Relaxed structures from a DFT study of one Li atom on free-standing monolayer 1T-PtS2 with one S vacancy in the upper face

They can include metastable forms and reference structures, such as a clean host or a free molecule. Learned potentials proposed many of the starting structures, and made any amorphous part.

A slab (LiPt16S31, net moment 1 μB), relaxed in r2SCAN+rVV10:
48
Lattice="14.0943 0 0 -7.0471 12.206 0 0 0 16" pbc="T T F"
S 7.042 7.938 6.111
S 0.003 2.036 6.188
S 3.531 2.045 6.232
S 7.036 2.031 6.238
S 10.482 2.087 6.174
S -1.772 5.083 6.212
S 1.77 5.082 6.218
S 5.276 5.08 6.249
S 8.8 5.078 6.241
S -3.536 8.128 6.198
S 0.004 8.139 6.199
S 3.538 8.132 6.204
S -5.285 11.221 6.153
S -1.774 11.195 6.211
S 1.778 11.197 6.21
S 5.306 11.229 6.158
Pt 7.062 10.251 7.337
Pt 1.716 1.006 7.398
Pt 12.389 1.017 7.396
Pt -0.005 4.068 7.445
Pt -1.764 7.123 7.449
Pt -3.531 10.182 7.426
Pt 0.003 10.179 7.444
Pt 3.541 10.193 7.424
Pt 5.259 1.012 7.482
Pt 8.825 1.017 7.473
Pt 3.506 4.051 7.488
Pt 7.041 4.056 7.488
Pt 10.571 4.06 7.473
Pt 1.766 7.125 7.453
Pt 5.294 7.112 7.471
Pt 8.797 7.104 7.462
S 5.337 9.21 8.642
S 8.77 9.202 8.644
S 10.636 0.009 8.674
S -1.738 3.013 8.685
S 1.714 3.008 8.707
S 5.273 3.039 8.741
S 8.812 3.044 8.73
S -3.512 6.11 8.723
S -0.002 6.112 8.699
S 3.511 6.106 8.726
S 7.048 6.096 8.729
S -1.764 9.162 8.689
S 1.771 9.167 8.689
S -3.592 12.19 8.699
S -0.003 12.2 8.712
Li 7.055 10.446 9.889

A slab (LiPt16S31, net moment 1 μB), relaxed in r2SCAN+rVV10:
48
Lattice="14.0943 0 0 -7.0471 12.206 0 0 0 16" pbc="T T F"
S 0.03 2.046 6.384
S 10.46 2.118 6.353
S -1.752 5.096 6.407
S 1.792 5.096 6.417
S 8.814 5.091 6.437
S 7.062 8.002 6.352
S -3.512 8.145 6.407
S 0.029 8.156 6.404
S 3.563 8.153 6.415
S -5.263 11.213 6.384
S -1.74 11.214 6.417
S 1.793 11.219 6.415
S 5.35 11.228 6.376
S 3.538 2.045 6.451
S 7.067 2.038 6.461
S 5.297 5.105 6.461
Pt 1.739 1.007 7.612
Pt 12.423 1.031 7.596
Pt 0.019 4.081 7.64
Pt -3.506 10.186 7.64
Pt 3.567 10.199 7.628
Pt 7.102 10.247 7.597
Pt 5.279 1.026 7.692
Pt 8.835 1.039 7.689
Pt 3.526 4.063 7.692
Pt 7.058 4.077 7.695
Pt 10.586 4.079 7.668
Pt -1.74 7.135 7.65
Pt 1.79 7.138 7.655
Pt 5.315 7.135 7.688
Pt 8.823 7.132 7.668
Pt 0.027 10.191 7.655
S 7.06 0.004 8.93
S 10.667 0.022 8.885
S -1.719 3.03 8.875
S 1.733 3.022 8.91
S 8.831 3.071 8.937
S -3.489 6.125 8.92
S 0.023 6.121 8.897
S 3.532 6.116 8.929
S 7.073 6.116 8.937
S -5.285 9.206 8.874
S -1.737 9.169 8.897
S 1.799 9.178 8.893
S 5.351 9.23 8.884
S -3.566 12.2 8.91
S 5.29 3.057 8.953
Li 5.998 11.603 9.648

A slab (LiPt16S31, net moment 1 μB), relaxed in r2SCAN+rVV10:
48
Lattice="14.0943 0 0 -7.0471 12.206 0 0 0 16" pbc="T T F"
Li 12.214 1.084 6.088
S 10.345 2.164 7.217
S -0.006 1.99 7.422
S 7.018 2.047 7.393
S 3.564 2.053 7.398
S -1.759 5.08 7.379
S 1.768 5.075 7.399
S 5.279 5.089 7.414
S 8.783 5.105 7.393
S -3.523 8.129 7.395
S 0.006 8.134 7.39
S 3.537 8.137 7.399
S 7.051 8.09 7.396
S -5.274 11.182 7.38
S -1.755 11.193 7.395
S 1.768 11.189 7.379
S 5.322 11.217 7.423
Pt 1.759 0.971 8.589
Pt 8.806 1.02 8.615
Pt -0.007 4.056 8.631
Pt 10.566 4.069 8.615
Pt -1.756 7.114 8.637
Pt 1.769 7.116 8.642
Pt -3.514 10.166 8.633
Pt 0.009 10.17 8.637
Pt 3.531 10.184 8.631
Pt 7.086 10.197 8.589
Pt 5.277 1.015 8.658
Pt 12.393 0.983 8.701
Pt 3.51 4.049 8.665
Pt 7.039 4.073 8.655
Pt 5.295 7.141 8.664
Pt 8.807 7.128 8.658
S 7.07 0.001 9.885
S 10.592 0.021 9.868
S 1.731 2.996 9.884
S 5.282 3.047 9.912
S 8.812 3.05 9.874
S 12.325 3.023 9.868
S -3.513 6.083 9.885
S 0.004 6.081 9.876
S 3.524 6.102 9.897
S 7.05 6.108 9.911
S -1.749 9.147 9.885
S -5.297 9.199 9.88
S 1.783 9.162 9.876
S 5.319 9.208 9.884
S -3.569 12.194 9.881

A slab (LiPt16S31, net moment 1 μB), relaxed in r2SCAN+rVV10:
48
Lattice="14.0943 0 0 -7.0471 12.206 0 0 0 16" pbc="T T F"
Li -7.03 12.197 6.055
S -0.013 2.012 7.433
S 7.057 2.039 7.436
S 3.648 2.104 7.352
S 10.53 2.058 7.43
S -1.778 5.091 7.424
S 1.768 5.091 7.411
S 5.299 5.078 7.425
S 8.81 5.075 7.436
S 7.049 7.994 7.351
S -3.534 8.134 7.421
S -0.01 8.143 7.414
S 3.522 8.129 7.411
S -5.327 11.213 7.44
S -1.764 11.2 7.422
S 1.749 11.2 7.424
S 5.298 11.211 7.432
Pt 1.73 1.026 8.645
Pt 12.337 1.015 8.649
Pt 7.023 10.195 8.645
Pt 5.273 1.022 8.678
Pt 8.821 1.015 8.693
Pt 0.001 4.081 8.652
Pt 3.528 4.069 8.664
Pt 7.05 4.067 8.688
Pt 10.578 4.059 8.693
Pt -1.77 7.126 8.672
Pt 1.758 7.123 8.664
Pt 5.288 7.116 8.663
Pt 8.799 7.128 8.677
Pt -3.533 10.177 8.653
Pt -0.009 10.176 8.672
Pt 3.514 10.165 8.651
S 3.475 0.018 9.895
S -1.731 3.024 9.924
S 1.751 3.028 9.891
S 8.814 3.049 9.945
S 5.278 3.054 9.926
S -3.525 6.108 9.93
S -0.002 6.088 9.899
S 3.514 6.108 9.921
S 7.041 6.108 9.925
S -1.792 9.172 9.901
S 1.774 9.164 9.899
S 5.3 9.176 9.891
S 8.769 9.187 9.895
S -0.005 12.204 9.93
S 3.562 12.193 9.924

A slab (LiPt16S31, net moment 1 μB), relaxed in r2SCAN+rVV10:
48
Lattice="14.0943 0 0 -7.0471 12.206 0 0 0 16" pbc="T T F"
Li 5.418 9.244 6.093
S 7.035 7.914 7.244
S 10.46 2.101 7.334
S 0.004 2.041 7.375
S 3.526 2.04 7.407
S 7.031 2.033 7.402
S -1.774 5.083 7.374
S 1.764 5.076 7.375
S 5.274 5.056 7.392
S 8.798 5.056 7.383
S -3.525 8.134 7.363
S -0.007 8.144 7.361
S 3.547 8.149 7.354
S -5.301 11.207 7.373
S -1.766 11.202 7.379
S 1.77 11.206 7.38
S 5.321 11.232 7.386
Pt 1.727 1.01 8.583
Pt 8.818 1.022 8.643
Pt 12.372 1.047 8.576
Pt -0.006 4.073 8.62
Pt 7.038 4.059 8.649
Pt 10.565 4.066 8.638
Pt -1.765 7.125 8.618
Pt 1.756 7.122 8.603
Pt 5.289 7.112 8.627
Pt 8.811 7.112 8.606
Pt -3.534 10.173 8.606
Pt 0.001 10.179 8.618
Pt 3.542 10.191 8.618
Pt 7.071 10.222 8.59
Pt 5.256 1.012 8.652
Pt 3.503 4.05 8.651
S 5.333 9.183 9.842
S 8.777 9.181 9.826
S 10.623 0.016 9.853
S 1.716 3.018 9.883
S 5.269 3.046 9.907
S 12.349 3.017 9.852
S 8.806 3.051 9.896
S -3.536 6.128 9.868
S 0.018 6.127 9.852
S 3.515 6.112 9.877
S 7.044 6.105 9.877
S -1.764 9.16 9.861
S 1.774 9.164 9.855
S -3.587 12.187 9.874
S -0.006 12.2 9.882
